Relaxed structures from a DFT study of these cases:
- HfI4 adsorbed on a full inhibitor layer of aniline (bound by aniline → C6H6N* + ½ H2; 1.9 per nm²) on bare Ru(0001)
- the reaction HfI4 → HfI3* + I* at a full inhibitor layer of aniline (bound by aniline → C6H6N* + ½ H2; 1.9 per nm²) on bare Ru(0001)
- HfI4 adsorbed on a full inhibitor layer of aniline (bound by aniline → C6H6N* + ½ H2; 1.9 per nm²), less one molecule per cell, on bare Ru(0001)
- the reaction HfI4 → HfI3* + I* at a full inhibitor layer of aniline (bound by aniline → C6H6N* + ½ H2; 1.9 per nm²), less one molecule per cell, on bare Ru(0001)

They can include metastable forms and reference structures, such as a clean host or a free molecule. Learned potentials proposed many of the starting structures, and made any amorphous part.

A slab (C18H18HfI4N3Ru100), relaxed in r2SCAN+rVV10 with the first 50 atoms held:
144
Lattice="13.485 0 0 -6.7425 11.6784 0 0 0 27.5" pbc="T T F"
Ru 0 1.557 6
Ru 2.697 1.557 6
Ru 5.394 1.557 6
Ru 8.091 1.557 6
Ru 10.788 1.557 6
Ru -1.349 3.893 6
Ru 1.348 3.893 6
Ru 4.045 3.893 6
Ru 6.742 3.893 6
Ru 9.439 3.893 6
Ru -2.697 6.229 6
Ru 0 6.229 6
Ru 2.697 6.229 6
Ru 5.394 6.229 6
Ru 8.091 6.229 6
Ru -4.046 8.564 6
Ru -1.349 8.564 6
Ru 1.348 8.564 6
Ru 4.045 8.564 6
Ru 6.742 8.564 6
Ru -5.394 10.9 6
Ru -2.697 10.9 6
Ru 0 10.9 6
Ru 2.697 10.9 6
Ru 5.394 10.9 6
Ru 1.348 0.779 8.126
Ru 4.045 0.779 8.126
Ru 6.742 0.779 8.126
Ru 9.439 0.779 8.126
Ru 12.136 0.779 8.126
Ru 0 3.114 8.126
Ru 2.697 3.114 8.126
Ru 5.394 3.114 8.126
Ru 8.091 3.114 8.126
Ru 10.788 3.114 8.126
Ru -1.349 5.45 8.126
Ru 1.348 5.45 8.126
Ru 4.045 5.45 8.126
Ru 6.742 5.45 8.126
Ru 9.439 5.45 8.126
Ru -2.697 7.786 8.126
Ru 0 7.786 8.126
Ru 2.697 7.786 8.126
Ru 5.394 7.786 8.126
Ru 8.091 7.786 8.126
Ru -4.046 10.121 8.126
Ru -1.349 10.121 8.126
Ru 1.348 10.121 8.126
Ru 4.045 10.121 8.126
Ru 6.742 10.121 8.126
Ru 2.694 1.558 10.24
Ru -1.348 3.894 10.225
Ru 1.351 3.898 10.245
Ru 4.054 3.888 10.249
Ru 9.434 3.896 10.238
Ru 5.395 6.225 10.223
Ru -1.346 8.561 10.242
Ru 6.749 8.56 10.245
Ru -5.389 10.901 10.248
Ru -2.694 10.905 10.223
Ru 5.399 1.546 10.276
Ru -0.001 1.55 10.259
Ru 8.095 1.563 10.27
Ru 10.795 1.559 10.251
Ru 6.742 3.88 10.251
Ru -2.704 6.23 10.26
Ru 0.003 6.214 10.267
Ru 2.698 6.231 10.265
Ru 8.081 6.228 10.274
Ru -4.046 8.558 10.26
Ru 1.348 8.566 10.255
Ru 4.041 8.565 10.251
Ru 0.01 10.906 10.26
Ru 2.702 10.913 10.254
Ru 5.403 10.896 10.26
Ru 12.196 0.746 12.29
Ru 1.358 0.764 12.302
Ru 4.033 0.817 12.336
Ru 9.444 0.782 12.315
Ru 0.038 3.08 12.338
Ru 2.71 3.121 12.271
Ru 5.416 3.11 12.303
Ru 8.103 3.105 12.284
Ru 10.787 3.117 12.32
Ru 4.049 5.432 12.325
Ru 6.771 5.399 12.335
Ru 9.443 5.444 12.293
Ru -1.36 5.491 12.327
Ru -2.694 7.783 12.287
Ru 0.019 7.807 12.278
Ru 2.664 7.813 12.292
Ru 5.391 7.816 12.307
Ru -4.051 10.096 12.339
Ru -1.335 10.09 12.307
Ru 1.395 10.074 12.3
Ru 4.046 10.136 12.307
Ru 6.735 10.151 12.281
Ru 6.767 0.817 12.357
Ru 1.368 5.476 12.357
Ru 8.098 7.777 12.35
H 0.411 11.261 14.349
C 2.763 0.159 14.402
C -1.025 2.555 14.42
C 11.152 3.154 14.446
C -2.43 4.58 14.436
C 0.049 4.798 14.448
C 5.507 4.821 14.445
C 4.282 6.951 14.412
C 6.77 6.965 14.438
C 5.515 7.691 14.441
C -3.05 9.553 14.405
C -1.701 10.085 14.439
C -1.537 11.512 14.445
C 4.085 0.728 14.469
C 0.16 3.35 14.468
C -1.264 5.413 14.48
N 1.199 5.517 14.495
C 4.259 5.52 14.48
C 6.757 5.518 14.486
N 7.934 7.673 14.483
C -4.181 10.417 14.482
N 6.507 0.333 14.664
H 1.928 0.798 14.697
H 12.534 1.508 14.715
H 5.513 3.766 14.727
H 10.101 5.018 14.733
H 0.991 6.492 14.719
H 3.37 7.482 14.691
H -3.186 8.523 14.728
H 8.689 7.041 14.753
H -5.122 10.018 14.84
I 3.084 11.329 14.789
H 4.221 1.716 14.891
H 10.336 2.582 14.864
H 1.079 2.951 14.885
H 3.364 5.04 14.857
H 7.624 5.012 14.899
H -1.339 6.415 14.894
H 5.527 8.69 14.863
H -0.933 9.501 14.939
Hf 7.323 0.729 16.534
I 8.692 3.004 17.089
I 5.038 1.419 17.799
I 1.123 10.165 17.949

A slab (C18H18HfI4N3Ru100), relaxed in r2SCAN+rVV10 with the first 50 atoms held:
144
Lattice="13.485 0 0 -6.7425 11.6784 0 0 0 27.5" pbc="T T F"
Ru 0 1.557 6
Ru 2.697 1.557 6
Ru 5.394 1.557 6
Ru 8.091 1.557 6
Ru 10.788 1.557 6
Ru -1.349 3.893 6
Ru 1.348 3.893 6
Ru 4.045 3.893 6
Ru 6.742 3.893 6
Ru 9.439 3.893 6
Ru -2.697 6.229 6
Ru 0 6.229 6
Ru 2.697 6.229 6
Ru 5.394 6.229 6
Ru 8.091 6.229 6
Ru -4.046 8.564 6
Ru -1.349 8.564 6
Ru 1.348 8.564 6
Ru 4.045 8.564 6
Ru 6.742 8.564 6
Ru -5.394 10.9 6
Ru -2.697 10.9 6
Ru 0 10.9 6
Ru 2.697 10.9 6
Ru 5.394 10.9 6
Ru 1.348 0.779 8.126
Ru 4.045 0.779 8.126
Ru 6.742 0.779 8.126
Ru 9.439 0.779 8.126
Ru 12.136 0.779 8.126
Ru 0 3.114 8.126
Ru 2.697 3.114 8.126
Ru 5.394 3.114 8.126
Ru 8.091 3.114 8.126
Ru 10.788 3.114 8.126
Ru -1.349 5.45 8.126
Ru 1.348 5.45 8.126
Ru 4.045 5.45 8.126
Ru 6.742 5.45 8.126
Ru 9.439 5.45 8.126
Ru -2.697 7.786 8.126
Ru 0 7.786 8.126
Ru 2.697 7.786 8.126
Ru 5.394 7.786 8.126
Ru 8.091 7.786 8.126
Ru -4.046 10.121 8.126
Ru -1.349 10.121 8.126
Ru 1.348 10.121 8.126
Ru 4.045 10.121 8.126
Ru 6.742 10.121 8.126
Ru 2.688 1.565 10.228
Ru -1.348 3.898 10.229
Ru 4.048 3.883 10.244
Ru 6.747 3.891 10.249
Ru 5.406 6.226 10.227
Ru -1.346 8.558 10.238
Ru 4.043 8.563 10.24
Ru 6.75 8.558 10.243
Ru -2.691 10.897 10.226
Ru 2.701 10.91 10.248
Ru 5.399 1.548 10.255
Ru -0.006 1.556 10.259
Ru 8.095 1.557 10.26
Ru 10.796 1.562 10.253
Ru 1.346 3.901 10.25
Ru 9.437 3.905 10.253
Ru -2.705 6.232 10.272
Ru -0.002 6.222 10.269
Ru 2.687 6.239 10.258
Ru 8.081 6.23 10.283
Ru -4.044 8.563 10.269
Ru 1.344 8.565 10.257
Ru -5.386 10.9 10.255
Ru -0.002 10.902 10.273
Ru 5.409 10.901 10.257
Ru 1.345 0.775 12.296
Ru 4.023 0.835 12.297
Ru 6.745 0.818 12.337
Ru 9.445 0.783 12.311
Ru 12.188 0.751 12.295
Ru 0.038 3.087 12.333
Ru 2.697 3.106 12.262
Ru 5.407 3.115 12.288
Ru 8.119 3.106 12.278
Ru 10.781 3.117 12.336
Ru 4.029 5.434 12.281
Ru -1.351 5.499 12.345
Ru 9.445 5.461 12.306
Ru -2.676 7.788 12.295
Ru 0.028 7.81 12.282
Ru 2.67 7.798 12.289
Ru 5.393 7.82 12.3
Ru -4.045 10.132 12.32
Ru 1.384 10.107 12.319
Ru 4.069 10.137 12.292
Ru 6.736 10.15 12.283
Ru 6.765 5.386 12.394
Ru 1.37 5.47 12.362
Ru 8.102 7.794 12.364
Ru -1.321 10.085 12.37
H 3.426 4.826 14.054
C 4.239 6.913 14.278
C 2.879 0.02 14.391
C 5.367 0.168 14.425
C 4.074 0.816 14.427
N 6.475 0.968 14.444
C -1.123 2.541 14.422
C -2.426 4.622 14.436
C 5.584 4.799 14.428
C 5.46 7.685 14.416
C 11.081 3.189 14.482
C 0.107 3.281 14.477
C 0.061 4.722 14.487
C -1.216 5.397 14.497
C 4.278 5.454 14.497
C 6.788 5.557 14.546
C 6.742 7.002 14.456
H 3.31 7.464 14.535
N 7.874 7.759 14.496
C -2.529 9.64 14.478
C -3.819 10.272 14.477
C -1.31 10.393 14.51
N 1.226 5.476 14.631
I 2.865 10.898 14.594
H 1.939 0.509 14.664
H 12.404 1.486 14.698
H 5.63 3.746 14.716
H 10.136 5.121 14.732
H 0.925 6.456 14.657
H 7.273 0.462 14.822
H 4.031 1.818 14.842
H 8.654 7.188 14.821
H -2.485 8.593 14.781
H 10.242 2.656 14.914
H 0.996 2.802 14.864
H -1.248 6.39 14.936
H 5.418 8.663 14.883
H -4.674 9.722 14.855
H -0.414 9.946 14.931
H 7.667 5.1 14.989
Hf 2.83 5.618 16.269
I 1.289 7.773 17.095
I 2.339 3.203 17.364
I 4.982 6.292 17.822

A slab (C18H18HfI4N3Ru100), relaxed in r2SCAN+rVV10 with the first 50 atoms held:
144
Lattice="13.485 0 0 -6.7425 11.6784 0 0 0 27.5" pbc="T T F"
Ru 0 1.557 6
Ru 2.697 1.557 6
Ru 5.394 1.557 6
Ru 8.091 1.557 6
Ru 10.788 1.557 6
Ru -1.349 3.893 6
Ru 1.348 3.893 6
Ru 4.045 3.893 6
Ru 6.742 3.893 6
Ru 9.439 3.893 6
Ru -2.697 6.229 6
Ru 0 6.229 6
Ru 2.697 6.229 6
Ru 5.394 6.229 6
Ru 8.091 6.229 6
Ru -4.046 8.564 6
Ru -1.349 8.564 6
Ru 1.348 8.564 6
Ru 4.045 8.564 6
Ru 6.742 8.564 6
Ru -5.394 10.9 6
Ru -2.697 10.9 6
Ru 0 10.9 6
Ru 2.697 10.9 6
Ru 5.394 10.9 6
Ru 1.348 0.779 8.126
Ru 4.045 0.779 8.126
Ru 6.742 0.779 8.126
Ru 9.439 0.779 8.126
Ru 12.136 0.779 8.126
Ru 0 3.114 8.126
Ru 2.697 3.114 8.126
Ru 5.394 3.114 8.126
Ru 8.091 3.114 8.126
Ru 10.788 3.114 8.126
Ru -1.349 5.45 8.126
Ru 1.348 5.45 8.126
Ru 4.045 5.45 8.126
Ru 6.742 5.45 8.126
Ru 9.439 5.45 8.126
Ru -2.697 7.786 8.126
Ru 0 7.786 8.126
Ru 2.697 7.786 8.126
Ru 5.394 7.786 8.126
Ru 8.091 7.786 8.126
Ru -4.046 10.121 8.126
Ru -1.349 10.121 8.126
Ru 1.348 10.121 8.126
Ru 4.045 10.121 8.126
Ru 6.742 10.121 8.126
Ru -0.006 1.553 10.246
Ru 8.099 1.551 10.245
Ru -1.35 3.896 10.224
Ru 1.344 3.905 10.248
Ru 4.054 3.889 10.241
Ru 6.742 3.887 10.248
Ru 5.401 6.228 10.229
Ru -1.343 8.56 10.239
Ru 4.047 8.563 10.245
Ru -5.388 10.906 10.248
Ru -2.687 10.905 10.227
Ru 5.398 1.549 10.258
Ru 2.689 1.562 10.252
Ru 10.799 1.553 10.256
Ru 9.443 3.904 10.251
Ru -2.707 6.233 10.263
Ru 0.003 6.219 10.265
Ru 2.694 6.23 10.257
Ru 8.088 6.236 10.282
Ru -4.047 8.566 10.268
Ru 1.347 8.565 10.258
Ru 6.748 8.562 10.261
Ru -0.002 10.907 10.256
Ru 2.699 10.902 10.262
Ru 5.394 10.899 10.256
Ru 1.36 0.802 12.28
Ru 4.036 0.835 12.339
Ru 6.787 0.806 12.348
Ru 9.446 0.754 12.283
Ru 12.111 0.757 12.294
Ru 0.027 3.096 12.307
Ru 2.702 3.119 12.267
Ru 5.402 3.128 12.295
Ru 8.123 3.09 12.266
Ru 10.776 3.106 12.344
Ru 4.034 5.449 12.338
Ru -1.371 5.504 12.349
Ru 9.463 5.463 12.306
Ru -2.68 7.799 12.288
Ru 0.041 7.8 12.279
Ru 2.66 7.822 12.293
Ru 5.382 7.782 12.293
Ru -4.025 10.135 12.293
Ru 1.393 10.109 12.29
Ru 4.02 10.143 12.3
Ru 6.727 10.151 12.31
Ru 6.79 5.393 12.353
Ru 1.361 5.458 12.355
Ru 8.101 7.807 12.368
Ru -1.302 10.072 12.376
C 3.07 0.002 14.414
C -1.382 2.668 14.442
C -0.083 3.292 14.438
C 5.678 4.536 14.387
C -0.005 4.743 14.439
C -2.496 4.854 14.419
C 4.185 6.492 14.433
C 5.324 7.392 14.411
C -2.359 9.583 14.422
C -3.639 10.248 14.4
C 5.559 0.102 14.458
C 4.272 0.774 14.473
N 6.681 0.871 14.491
C 10.894 3.42 14.489
C 4.346 5.085 14.48
N 1.222 5.334 14.484
C 6.827 5.399 14.498
C -1.227 5.517 14.491
C 6.648 6.823 14.459
C -1.145 10.329 14.517
H 2.144 0.482 14.726
H 5.835 3.492 14.675
H 10.117 5.431 14.727
H 8.589 7.052 14.739
N 7.767 7.653 14.66
H -2.347 8.537 14.727
H -4.52 9.702 14.734
H 7.488 0.312 14.767
H 12.05 1.633 14.76
H 3.529 4.476 14.848
H 1.113 6.309 14.766
H 3.24 6.912 14.766
H 4.244 1.766 14.909
H 0.746 2.766 14.903
H 10.008 2.971 14.927
H 7.743 5.005 14.929
H -1.17 6.521 14.901
H 5.174 8.354 14.879
H -0.249 9.863 14.918
I 6.261 10.739 14.95
Hf 7.769 8.795 16.555
I -3.567 7.207 17.265
I -4.8 10.956 17.967
I 5.808 7.765 18.058

A slab (C18H18HfI4N3Ru100), relaxed in r2SCAN+rVV10 with the first 50 atoms held:
144
Lattice="13.485 0 0 -6.7425 11.6784 0 0 0 27.5" pbc="T T F"
Ru 0 1.557 6
Ru 2.697 1.557 6
Ru 5.394 1.557 6
Ru 8.091 1.557 6
Ru 10.788 1.557 6
Ru -1.349 3.893 6
Ru 1.348 3.893 6
Ru 4.045 3.893 6
Ru 6.742 3.893 6
Ru 9.439 3.893 6
Ru -2.697 6.229 6
Ru 0 6.229 6
Ru 2.697 6.229 6
Ru 5.394 6.229 6
Ru 8.091 6.229 6
Ru -4.046 8.564 6
Ru -1.349 8.564 6
Ru 1.348 8.564 6
Ru 4.045 8.564 6
Ru 6.742 8.564 6
Ru -5.394 10.9 6
Ru -2.697 10.9 6
Ru 0 10.9 6
Ru 2.697 10.9 6
Ru 5.394 10.9 6
Ru 1.348 0.779 8.126
Ru 4.045 0.779 8.126
Ru 6.742 0.779 8.126
Ru 9.439 0.779 8.126
Ru 12.136 0.779 8.126
Ru 0 3.114 8.126
Ru 2.697 3.114 8.126
Ru 5.394 3.114 8.126
Ru 8.091 3.114 8.126
Ru 10.788 3.114 8.126
Ru -1.349 5.45 8.126
Ru 1.348 5.45 8.126
Ru 4.045 5.45 8.126
Ru 6.742 5.45 8.126
Ru 9.439 5.45 8.126
Ru -2.697 7.786 8.126
Ru 0 7.786 8.126
Ru 2.697 7.786 8.126
Ru 5.394 7.786 8.126
Ru 8.091 7.786 8.126
Ru -4.046 10.121 8.126
Ru -1.349 10.121 8.126
Ru 1.348 10.121 8.126
Ru 4.045 10.121 8.126
Ru 6.742 10.121 8.126
Ru 2.691 1.563 10.238
Ru -1.351 3.894 10.225
Ru 6.746 3.884 10.245
Ru 9.44 3.901 10.25
Ru 5.399 6.227 10.224
Ru -1.345 8.558 10.24
Ru 4.043 8.564 10.246
Ru 6.748 8.563 10.248
Ru -2.69 10.899 10.225
Ru 5.399 1.548 10.258
Ru -0.008 1.553 10.259
Ru 8.098 1.554 10.258
Ru 10.796 1.556 10.255
Ru 1.348 3.901 10.251
Ru 4.053 3.895 10.252
Ru -2.704 6.233 10.262
Ru 0.004 6.218 10.266
Ru 2.698 6.234 10.269
Ru 8.085 6.234 10.276
Ru -4.042 8.565 10.263
Ru 1.348 8.565 10.255
Ru -5.389 10.902 10.254
Ru -0.002 10.905 10.269
Ru 2.7 10.909 10.258
Ru 5.401 10.9 10.26
Ru 12.178 0.743 12.298
Ru 1.345 0.776 12.295
Ru 4.028 0.832 12.303
Ru 6.759 0.816 12.349
Ru 9.436 0.787 12.303
Ru 0.034 3.086 12.318
Ru 2.702 3.121 12.27
Ru 5.408 3.115 12.29
Ru 8.113 3.099 12.272
Ru 10.771 3.108 12.346
Ru 4.051 5.44 12.325
Ru 6.779 5.4 12.341
Ru -1.357 5.49 12.332
Ru 9.45 5.457 12.297
Ru -2.674 7.787 12.289
Ru 0.033 7.801 12.28
Ru 2.66 7.812 12.292
Ru 5.398 7.815 12.305
Ru -4.046 10.131 12.312
Ru 1.366 10.089 12.294
Ru 4.062 10.136 12.31
Ru 6.735 10.157 12.288
Ru 1.362 5.463 12.362
Ru 8.111 7.79 12.356
Ru -1.316 10.085 12.366
C 2.908 0.01 14.381
C 5.396 0.14 14.437
C 4.108 0.8 14.432
C -1.199 2.524 14.427
C -2.487 4.614 14.45
C 0.007 4.706 14.448
C 5.559 4.784 14.439
C 4.301 6.896 14.406
C 6.795 6.95 14.445
C 5.525 7.653 14.429
N 6.514 0.923 14.472
C 11.015 3.183 14.497
C 0.037 3.254 14.454
C -1.273 5.384 14.484
N 1.192 5.375 14.5
C 4.298 5.466 14.48
C 6.799 5.501 14.494
N 7.94 7.687 14.493
C -2.516 9.617 14.457
C -3.801 10.26 14.458
C -1.295 10.365 14.509
H 1.969 0.503 14.644
H 12.324 1.468 14.698
H 5.587 3.726 14.709
H 10.076 5.117 14.741
H 3.383 7.414 14.688
H 7.303 0.392 14.834
H 4.069 1.802 14.847
H 1.024 6.348 14.76
H 8.718 7.089 14.771
H -2.485 8.568 14.755
H -4.657 9.707 14.828
I 3.035 10.858 14.814
H 10.168 2.655 14.922
H 0.922 2.79 14.878
H 3.411 4.97 14.859
H 7.675 5.003 14.899
H -1.296 6.387 14.9
H 5.529 8.651 14.855
H -0.402 9.912 14.929
I 6.787 10.971 16.694
Hf 4.201 10.641 17.254
I 3.65 8.188 18.161
I 9.99 0.935 18.776

A slab (C18H18HfI4N3Ru100), relaxed in r2SCAN+rVV10 with the first 50 atoms held:
144
Lattice="13.485 0 0 -6.7425 11.6784 0 0 0 27.5" pbc="T T F"
Ru 0 1.557 6
Ru 2.697 1.557 6
Ru 5.394 1.557 6
Ru 8.091 1.557 6
Ru 10.788 1.557 6
Ru -1.349 3.893 6
Ru 1.348 3.893 6
Ru 4.045 3.893 6
Ru 6.742 3.893 6
Ru 9.439 3.893 6
Ru -2.697 6.229 6
Ru 0 6.229 6
Ru 2.697 6.229 6
Ru 5.394 6.229 6
Ru 8.091 6.229 6
Ru -4.046 8.564 6
Ru -1.349 8.564 6
Ru 1.348 8.564 6
Ru 4.045 8.564 6
Ru 6.742 8.564 6
Ru -5.394 10.9 6
Ru -2.697 10.9 6
Ru 0 10.9 6
Ru 2.697 10.9 6
Ru 5.394 10.9 6
Ru 1.348 0.779 8.126
Ru 4.045 0.779 8.126
Ru 6.742 0.779 8.126
Ru 9.439 0.779 8.126
Ru 12.136 0.779 8.126
Ru 0 3.114 8.126
Ru 2.697 3.114 8.126
Ru 5.394 3.114 8.126
Ru 8.091 3.114 8.126
Ru 10.788 3.114 8.126
Ru -1.349 5.45 8.126
Ru 1.348 5.45 8.126
Ru 4.045 5.45 8.126
Ru 6.742 5.45 8.126
Ru 9.439 5.45 8.126
Ru -2.697 7.786 8.126
Ru 0 7.786 8.126
Ru 2.697 7.786 8.126
Ru 5.394 7.786 8.126
Ru 8.091 7.786 8.126
Ru -4.046 10.121 8.126
Ru -1.349 10.121 8.126
Ru 1.348 10.121 8.126
Ru 4.045 10.121 8.126
Ru 6.742 10.121 8.126
Ru 10.806 1.547 10.196
Ru 2.685 1.553 10.245
Ru -1.333 3.901 10.244
Ru 1.362 3.9 10.249
Ru 4.054 3.892 10.236
Ru 9.447 3.89 10.235
Ru 5.393 6.228 10.242
Ru 1.355 8.55 10.22
Ru -1.356 8.561 10.241
Ru -5.397 10.903 10.248
Ru -2.703 10.904 10.224
Ru 2.692 10.909 10.246
Ru 0.006 1.554 10.253
Ru 5.387 1.553 10.267
Ru 8.09 1.551 10.26
Ru 6.744 3.882 10.259
Ru -2.693 6.225 10.26
Ru 0.001 6.218 10.252
Ru 2.709 6.224 10.272
Ru 8.083 6.228 10.274
Ru -4.05 8.554 10.257
Ru 4.036 8.558 10.26
Ru 6.747 8.555 10.253
Ru -0.002 10.912 10.26
Ru 5.391 10.9 10.255
Ru 1.354 0.781 12.299
Ru 9.436 0.814 12.285
Ru 12.153 0.753 12.304
Ru 0.021 3.078 12.29
Ru 2.708 3.147 12.265
Ru 5.379 3.127 12.285
Ru 8.137 3.111 12.334
Ru 10.815 3.085 12.263
Ru 1.304 5.431 12.344
Ru 6.756 5.41 12.322
Ru 9.481 5.418 12.299
Ru -1.273 5.465 12.337
Ru -2.685 7.773 12.284
Ru -0.007 7.822 12.263
Ru 2.676 7.799 12.293
Ru -4.057 10.095 12.34
Ru -1.363 10.118 12.289
Ru 4.06 10.145 12.306
Ru 6.744 10.132 12.279
Ru 3.997 0.844 12.356
Ru 6.731 0.815 12.382
Ru 4.044 5.435 12.374
Ru 5.382 7.811 12.354
Ru 8.134 7.756 12.364
Ru 1.341 10.101 12.36
N 0.02 5.505 14.079
H 0.903 2.978 14.245
C 5.151 0.065 14.437
C 2.682 0.25 14.396
C 6.932 6.882 14.446
C -3.027 9.705 14.422
C -1.705 10.304 14.407
C 3.974 0.88 14.508
C 5.326 4.961 14.472
C 6.676 5.46 14.478
C 4.206 5.837 14.521
H -0.073 6.445 14.451
C 4.489 7.25 14.504
N 8.16 7.465 14.489
C 5.801 7.77 14.482
C -4.2 10.496 14.481
Hf 1.738 11.663 14.524
N 6.416 0.648 14.555
I 9.747 3.826 14.554
H 1.818 0.857 14.672
H 8.872 6.755 14.667
H -3.103 8.67 14.747
I 4.818 11.265 14.713
H 5.183 3.923 14.769
H 3.722 7.92 14.847
I 1.345 8.746 14.76
H 6.329 1.584 14.95
H 4.043 1.883 14.917
H 7.428 4.82 14.909
H 3.268 5.495 14.945
H 5.993 8.761 14.869
H -5.12 10.058 14.851
H -0.942 9.768 14.951
C 0.225 3.282 15.065
C -0.191 4.613 15.137
H 0.269 1.364 16.027
C -0.062 2.394 16.095
C -0.862 5.042 16.291
H -1.193 6.075 16.356
I 8.732 0.88 17.194
C -0.749 2.819 17.223
C -1.134 4.154 17.32
H -0.976 2.123 18.021
H -1.665 4.502 18.198

A slab (C12H12HfI4N2Ru100), relaxed in r2SCAN+rVV10 with the first 50 atoms held:
131
Lattice="13.485 0 0 -6.7425 11.6784 0 0 0 22.5" pbc="T T F"
Ru 0 1.557 6
Ru 2.697 1.557 6
Ru 5.394 1.557 6
Ru 8.091 1.557 6
Ru 10.788 1.557 6
Ru -1.349 3.893 6
Ru 1.348 3.893 6
Ru 4.045 3.893 6
Ru 6.742 3.893 6
Ru 9.439 3.893 6
Ru -2.697 6.229 6
Ru 0 6.229 6
Ru 2.697 6.229 6
Ru 5.394 6.229 6
Ru 8.091 6.229 6
Ru -4.046 8.564 6
Ru -1.349 8.564 6
Ru 1.348 8.564 6
Ru 4.045 8.564 6
Ru 6.742 8.564 6
Ru -5.394 10.9 6
Ru -2.697 10.9 6
Ru 0 10.9 6
Ru 2.697 10.9 6
Ru 5.394 10.9 6
Ru 1.348 0.779 8.126
Ru 4.045 0.779 8.126
Ru 6.742 0.779 8.126
Ru 9.439 0.779 8.126
Ru 12.136 0.779 8.126
Ru 0 3.114 8.126
Ru 2.697 3.114 8.126
Ru 5.394 3.114 8.126
Ru 8.091 3.114 8.126
Ru 10.788 3.114 8.126
Ru -1.349 5.45 8.126
Ru 1.348 5.45 8.126
Ru 4.045 5.45 8.126
Ru 6.742 5.45 8.126
Ru 9.439 5.45 8.126
Ru -2.697 7.786 8.126
Ru 0 7.786 8.126
Ru 2.697 7.786 8.126
Ru 5.394 7.786 8.126
Ru 8.091 7.786 8.126
Ru -4.046 10.121 8.126
Ru -1.349 10.121 8.126
Ru 1.348 10.121 8.126
Ru 4.045 10.121 8.126
Ru 6.742 10.121 8.126
Ru 2.692 1.561 10.249
Ru 10.799 1.555 10.232
Ru -2.719 6.23 10.223
Ru 0.018 6.225 10.22
Ru 2.708 6.23 10.246
Ru 5.393 6.227 10.227
Ru -1.354 8.563 10.242
Ru -2.698 10.902 10.234
Ru -0.001 10.904 10.249
Ru 5.399 10.895 10.244
Ru 5.39 1.55 10.261
Ru -0.014 1.555 10.265
Ru 8.099 1.553 10.257
Ru -1.351 3.892 10.261
Ru 1.349 3.903 10.259
Ru 4.054 3.891 10.266
Ru 6.741 3.881 10.251
Ru 9.449 3.908 10.263
Ru 8.076 6.237 10.268
Ru -4.052 8.572 10.267
Ru 1.348 8.579 10.255
Ru 4.04 8.566 10.255
Ru 6.746 8.565 10.255
Ru -5.393 10.905 10.259
Ru 2.7 10.907 10.253
Ru 12.148 0.738 12.328
Ru 1.321 0.763 12.29
Ru 4.044 0.801 12.31
Ru 6.765 0.8 12.334
Ru 9.449 0.76 12.313
Ru 0.05 3.098 12.339
Ru 2.69 3.129 12.309
Ru 5.406 3.108 12.298
Ru 8.113 3.119 12.274
Ru 4.046 5.444 12.328
Ru 6.771 5.404 12.327
Ru 9.478 5.445 12.303
Ru -1.379 5.535 12.28
Ru 1.337 5.476 12.308
Ru -2.68 7.761 12.28
Ru 0.016 7.766 12.298
Ru 2.697 7.843 12.286
Ru 5.39 7.819 12.333
Ru -1.311 10.071 12.349
Ru 1.403 10.12 12.284
Ru 4.044 10.125 12.281
Ru 6.728 10.143 12.285
Ru 10.744 3.126 12.404
Ru 8.113 7.783 12.356
Ru -4.043 10.135 12.351
C 5.519 0.012 14.431
C 4.195 0.608 14.446
Hf -1.399 4.301 14.434
C 5.506 4.819 14.44
C 6.839 6.922 14.444
C -2.277 9.429 14.443
N 6.605 0.838 14.452
C 6.779 5.474 14.484
C 4.278 5.56 14.484
C 4.355 6.991 14.452
N 8.013 7.605 14.473
C 5.605 7.683 14.469
C -3.592 10.014 14.502
C -1.105 10.245 14.493
C -3.699 11.425 14.484
I 10.811 1.498 14.641
H 5.479 3.759 14.705
H 8.775 6.98 14.749
H 3.468 7.553 14.737
H -2.178 8.376 14.714
H 2.099 0.17 14.8
H 7.437 0.336 14.764
I 1.193 2.801 14.806
I 0.561 6.652 14.756
H -0.166 9.828 14.844
H 4.122 1.595 14.892
H 7.642 4.939 14.868
H 3.391 5.09 14.892
H 5.659 8.685 14.88
H -4.417 9.413 14.869
I -3.056 5.292 16.449
